Relaxed structures: R-3m KDyS2(0001) on R-3c Al2O3(0001)

4 cells of KDyS2(0001) on 3 of Al2O3(0001), with [11-20] along [10-10]; the film is strained by +2.4% and +2.4% in the plane and −1.6% along its normal. The learned potential PET-MAD placed the film on the substrate, for up to three pairs of terminations. DFT then relaxed up to 6 Å on each side of the interface, with the rest of the substrate held and the rest of the film rigid, and the same atoms of each slab alone.

The interface (48 Al, 12 Dy, 12 K, 72 O and 24 S atoms), relaxed in r2SCAN+rVV10:
168
Lattice="0 8.2256 0 -7.1236 -4.1128 0 0 0 51.2" pbc="T T F"
Al -2.374 -1.37 6.566
Al -4.748 2.742 6.566
Al 0.001 2.742 6.566
O -6.32 -2.845 6.759
O -4.053 -1.332 6.759
O -6.249 0.062 6.759
O -1.5 0.062 6.759
O -3.945 1.268 6.759
O -6.427 2.781 6.759
O -1.678 2.781 6.759
O -3.874 4.175 6.759
O -1.571 5.381 6.759
Al -2.374 1.37 7.642
Al -4.749 5.483 7.642
Al 0 5.483 7.642
Al -4.749 0 7.905
Al 0 0 7.905
Al -2.374 4.112 7.905
O -5.489 -1.463 8.905
O -3.112 0.089 8.906
O -5.646 1.371 8.907
O -0.896 1.371 8.907
O -3.115 2.649 8.905
O -5.486 4.202 8.906
O -0.737 4.202 8.906
O -3.271 5.484 8.907
O -0.74 6.762 8.905
Al -4.749 2.741 9.781
Al 0 2.741 9.781
Al -2.374 6.854 9.781
Al -4.749 -2.742 10.237
Al -2.375 1.371 10.237
Al 0 5.484 10.237
O -6.396 -2.631 11.083
O -3.829 -1.371 11.083
O -6.396 -0.111 11.083
O -1.647 -0.111 11.083
O -4.022 1.482 11.083
O -6.203 2.742 11.083
O -1.454 2.742 11.083
O -4.022 4.001 11.083
O -1.647 5.595 11.083
Al -4.749 0 11.921
Al 0 0 11.921
Al -2.374 4.113 11.921
Al -2.374 -1.371 12.404
Al -4.749 2.742 12.404
Al 0 2.742 12.404
O -5.476 -1.259 13.242
O -3.295 0 13.242
O -5.476 1.26 13.242
O -0.727 1.259 13.242
O -3.102 2.853 13.242
O -5.669 4.113 13.242
O -0.92 4.113 13.242
O -3.102 5.372 13.242
O -0.727 6.966 13.242
Al -4.749 -2.742 14.08
Al -2.374 1.371 14.08
Al 0 5.484 14.08
Al -4.749 0 14.562
Al 0 0 14.562
Al -2.374 4.113 14.562
O -6.203 -2.742 15.401
O -4.022 -1.482 15.401
O -6.396 0.111 15.401
O -1.647 0.111 15.401
O -3.829 1.371 15.401
O -6.396 2.63 15.401
O -1.647 2.631 15.401
O -4.022 4.224 15.401
O -1.454 5.484 15.401
Al -2.374 -1.371 16.239
Al -4.749 2.742 16.239
Al 0 2.742 16.239
Al -4.749 -2.742 16.721
Al -2.374 1.371 16.721
Al 0 5.484 16.721
O -5.669 -1.371 17.559
O -3.102 -0.111 17.559
O -5.476 1.482 17.559
O -0.727 1.482 17.559
O -3.295 2.742 17.559
O -5.476 4.001 17.559
O -0.727 4.001 17.559
O -3.102 5.595 17.559
O -0.92 6.855 17.559
Al -4.718 0.002 18.425
Al -2.389 4.143 18.429
Al -0.017 8.198 18.412
Al -7.121 -1.371 18.739
Al -2.379 -1.369 18.896
Al -4.741 2.741 18.914
O -4.019 -1.275 19.743
O -1.469 -0.006 19.739
O -4.011 1.245 19.731
O -6.411 2.853 19.721
O -3.814 4.121 19.734
O -1.64 5.392 19.736
O -6.399 -2.749 19.79
O -6.283 -0.053 19.787
O -1.541 2.805 19.803
Al -2.402 1.344 20.823
Al -4.717 5.481 20.796
Al -0.006 5.522 20.766
Al -7.114 4.075 21.025
Al -4.732 0.019 21.055
Al -2.408 4.121 21.073
Al -0.026 2.739 21.244
O -0.846 1.32 21.838
O -0.783 4.199 21.821
O -5.511 -1.4 21.864
O -3.179 0.075 21.947
O -5.574 1.392 21.857
O -3.11 2.698 21.89
O -5.51 4.151 21.855
O -3.244 5.446 21.945
O -0.706 6.817 21.965
Al -2.374 -1.37 22.303
Al -4.706 2.756 22.577
K -6.497 -2.995 23.919
K -6.636 0.484 23.922
S -4.991 2.831 25.054
S -1.668 0.843 25.713
S -1.718 4.98 25.712
S -5.213 -1.217 25.811
Dy -4.011 0.853 26.98
Dy -4.016 4.96 27.026
Dy -0.519 2.898 27.148
Dy -0.618 7.012 27.082
S -6.403 -3.334 28.488
S -2.879 -1.214 28.522
S -6.396 0.911 28.475
S -2.919 2.897 28.516
K -5.243 -1.212 30.626
K -1.682 0.844 30.626
K -5.243 2.901 30.626
K -1.682 4.957 30.626
S -4.056 0.845 32.759
S -0.495 2.901 32.759
S -4.056 4.957 32.759
S -0.495 7.014 32.759
Dy -6.43 -3.268 34.205
Dy -2.868 -1.212 34.205
Dy -6.43 0.845 34.205
Dy -2.868 2.901 34.205
S -5.243 -1.213 35.651
S -1.682 0.844 35.651
S -5.243 2.9 35.651
S -1.682 4.957 35.651
K -4.056 0.844 37.785
K -0.494 2.901 37.785
K -4.056 4.957 37.785
K -0.494 7.014 37.785
S -6.453 -3.268 39.9
S -2.849 -1.212 39.898
S -6.453 0.845 39.9
S -2.849 2.901 39.898
Dy -5.22 -1.215 41.322
Dy -5.22 2.898 41.322
Dy -1.707 0.84 41.386
Dy -1.707 4.952 41.386
S -4.07 0.845 42.778
S -0.475 2.899 42.825
S -4.07 4.957 42.778
S -0.475 7.012 42.825
K -6.4 -3.272 44.633
K -6.4 0.841 44.633

The strained slab of R-3m KDyS2(0001) alone (12 Dy, 12 K and 24 S atoms), relaxed in r2SCAN+rVV10:
48
Lattice="0 8.2256 0 -7.1236 -4.1128 0 0 0 34.56" pbc="T T F"
K -6.442 -3.262 6.878
K -6.442 0.85 6.878
S -5.238 -1.205 8.655
S -1.65 0.852 8.7
S -5.238 2.908 8.655
S -1.65 4.965 8.7
Dy -4.007 0.85 10.095
Dy -4.007 4.963 10.095
Dy -0.502 2.907 10.152
Dy -0.502 7.019 10.152
S -6.392 -3.263 11.571
S -2.872 -1.207 11.566
S -6.392 0.85 11.571
S -2.872 2.906 11.566
K -5.224 -1.205 13.698
K -1.663 0.851 13.698
K -5.224 2.908 13.698
K -1.663 4.964 13.698
S -4.038 0.852 15.832
S -0.476 2.908 15.832
S -4.038 4.964 15.832
S -0.476 7.021 15.832
Dy -6.411 -3.261 17.278
Dy -2.849 -1.205 17.278
Dy -6.411 0.852 17.278
Dy -2.849 2.908 17.278
S -5.224 -1.206 18.724
S -1.663 0.851 18.724
S -5.224 2.907 18.724
S -1.663 4.964 18.724
K -4.037 0.851 20.858
K -0.475 2.908 20.858
K -4.037 4.964 20.858
K -0.475 7.021 20.858
S -6.434 -3.261 22.972
S -2.83 -1.205 22.97
S -6.434 0.852 22.972
S -2.83 2.908 22.97
Dy -5.2 -1.208 24.394
Dy -5.2 2.905 24.394
Dy -1.688 0.847 24.458
Dy -1.688 4.959 24.458
S -4.051 0.852 25.851
S -0.457 2.906 25.898
S -4.051 4.964 25.851
S -0.457 7.019 25.898
K -6.381 -3.265 27.706
K -6.381 0.848 27.706
